Relaxed point defects in AgSbSe (Pnma)

Each is one defect in a periodic cell, named by the atoms that it adds and removes. Nearby atoms may have rearranged, and its site needn't be the most stable one. Unless it was free, the lattice is the bulk crystal's, which may come from another functional.

One interstitial Br atom (Ag16BrSb16Se16, charge -1), relaxed in r2SCAN+rVV10:
49
Lattice="0 8.5897 -6.3514 0 -8.5897 -6.3514 -12.7042 0 0" pbc="T T T"
Sb -6.067 1.126 -11.768
Se -2.204 1.125 -11.613
Se -8.415 0.126 -11.373
Sb -12.602 1.124 -10.463
Ag -4.136 -3.06 -9.834
Ag -4.124 1.275 -9.836
Ag -9.567 1.64 -9.606
Ag -8.469 -1.098 -9.03
Sb -0.144 -5.328 -8.59
Sb -0.212 -1.111 -8.64
Sb -0.265 3.239 -8.536
Se -4.18 -5.29 -8.431
Se -4.036 -0.889 -8.412
Se -4.339 3.315 -8.232
Se -10.532 3.096 -7.662
Se -10.524 -5.368 -7.485
Se -10.609 -1.056 -7.541
Sb -6.394 -0.981 -7.304
Sb -6.46 -5.285 -7.25
Sb -6.709 3.276 -7.148
Ag -2.164 -5.345 -6.79
Ag -2.11 -1.097 -6.663
Ag -2.255 3.202 -6.656
Ag -2.118 7.501 -6.631
Ag -10.369 5.291 -6.124
Ag -10.672 -7.502 -6.012
Ag -10.537 -3.26 -5.988
Ag -10.476 1.076 -5.958
Sb -6.097 -3.094 -5.425
Sb -6.124 1.138 -5.32
Sb -6.127 5.42 -5.315
Se -2.14 -3.258 -5.199
Se -2.108 1.054 -5.163
Se -2.097 5.351 -5.149
Se -8.421 -2.114 -5.031
Se -8.473 1.247 -4.281
Se -8.49 5.313 -4.29
Sb -12.406 5.357 -4.208
Sb -12.504 -3.244 -4.133
Sb -12.465 1.076 -4.115
Br -7.611 -5.197 -3.859
Ag -4.15 -3.237 -3.513
Ag -4.139 1.079 -3.479
Ag -8.418 -0.938 -2.696
Ag -8.42 3.281 -2.689
Sb -0.217 -1.091 -2.247
Se -4.035 -1.099 -2.046
Se -10.577 -1.101 -1.206
Sb -6.375 -1.03 -0.951

One interstitial Br atom (Ag16BrSb16Se16, charge +1), loosely relaxed in r2SCAN+rVV10:
49
Lattice="0 8.5897 -6.3514 0 -8.5897 -6.3514 -12.7042 0 0" pbc="T T T"
Br -8.523 0.584 -11.651
Se -2.111 1.052 -11.466
Sb -12.341 1.075 -10.441
Ag -4.156 1.17 -9.865
Ag -4 -3.108 -9.759
Se -9.632 1.828 -9.187
Ag -8.68 -0.878 -8.973
Ag -8.321 4.114 -8.908
Sb -0.191 -1.164 -8.654
Sb -0.183 -5.388 -8.63
Sb -0.351 3.146 -8.582
Se -4.138 -5.357 -8.424
Se -4.109 -0.94 -8.339
Se -4.268 3.297 -8.346
Se -10.506 -5.512 -7.665
Sb -6.483 -5.293 -7.382
Se -10.694 -1.371 -7.382
Sb -6.481 -0.954 -7.374
Se -10.717 3.037 -7.363
Sb -6.502 3.405 -7.1
Ag -2.131 -5.534 -6.751
Ag -2.085 -1.199 -6.688
Ag -2.265 3.147 -6.658
Ag -2.114 7.531 -6.593
Ag -11.071 -7.733 -6.458
Ag -10.635 -3.59 -5.964
Ag -10.55 0.766 -5.905
Ag -10.319 5.381 -5.947
Sb -5.972 -7.43 -5.525
Sb -6.099 -3.119 -5.513
Sb -6.143 1.113 -5.377
Se -2.167 -3.368 -5.263
Sb -6.001 5.559 -5.27
Se -2.121 0.973 -5.236
Se -2.112 5.309 -5.212
Se -8.49 -2.982 -4.584
Se -8.492 1.115 -4.35
Sb -12.45 5.297 -4.219
Se -8.379 5.561 -4.244
Sb -12.573 -3.324 -4.141
Sb -12.533 0.991 -4.098
Ag -4.183 -3.237 -3.6
Ag -4.127 1.079 -3.56
Ag -8.434 3.308 -2.931
Ag -8.32 -1.017 -2.808
Sb -0.248 -1.198 -2.242
Se -3.968 -1.099 -2.112
Se -10.522 -1.334 -1.385
Sb -6.273 -1.036 -1.038

One interstitial Br atom (Ag16BrSb16Se16, atomic moments summing to 0.5 μB), loosely relaxed in r2SCAN+rVV10:
49
Lattice="0 8.5897 -6.3514 0 -8.5897 -6.3514 -12.7042 0 0" pbc="T T T"
Br -8.48 0.58 -11.431
Se -2.025 1.018 -11.361
Sb -12.221 1.082 -10.452
Ag -4.007 -2.987 -9.932
Ag -4.043 1.243 -9.677
Se -9.585 1.73 -9.11
Ag -8.346 4.026 -9.005
Ag -8.739 -1.025 -8.94
Sb -0.222 -5.403 -8.584
Se -4.133 -5.217 -8.562
Sb -0.202 -1.112 -8.648
Sb -0.375 3.093 -8.589
Se -4.114 -0.955 -8.317
Se -4.252 3.398 -8.283
Se -10.519 -5.521 -7.672
Sb -6.448 -5.33 -7.403
Sb -6.503 -0.955 -7.389
Se -10.75 -1.412 -7.313
Se -10.783 3.071 -7.333
Sb -6.539 3.425 -7.128
Ag -2.278 -5.7 -6.771
Ag -2.089 -1.219 -6.666
Ag -2.2 7.661 -6.682
Ag -2.251 3.141 -6.581
Ag -10.86 -7.775 -6.438
Ag -10.421 5.383 -5.952
Ag -10.656 -3.652 -5.915
Ag -10.562 0.793 -5.939
Sb -5.498 -7.355 -5.668
Sb -6.109 -3.131 -5.551
Sb -6.14 1.127 -5.402
Se -2.152 -3.44 -5.327
Se -2.069 5.394 -5.298
Sb -6.091 5.598 -5.302
Se -2.133 0.95 -5.199
Se -8.493 -2.976 -4.596
Se -8.494 1.127 -4.383
Se -8.458 5.505 -4.271
Sb -12.48 5.314 -4.165
Sb -12.608 -3.348 -4.11
Sb -12.528 1.006 -4.087
Ag -4.167 -3.244 -3.685
Ag -4.161 1.095 -3.511
Ag -8.431 3.289 -2.906
Ag -8.322 -0.996 -2.841
Sb -0.255 -1.18 -2.236
Se -4.082 -1.138 -2.148
Se -10.519 -1.373 -1.429
Sb -6.37 -0.933 -0.974
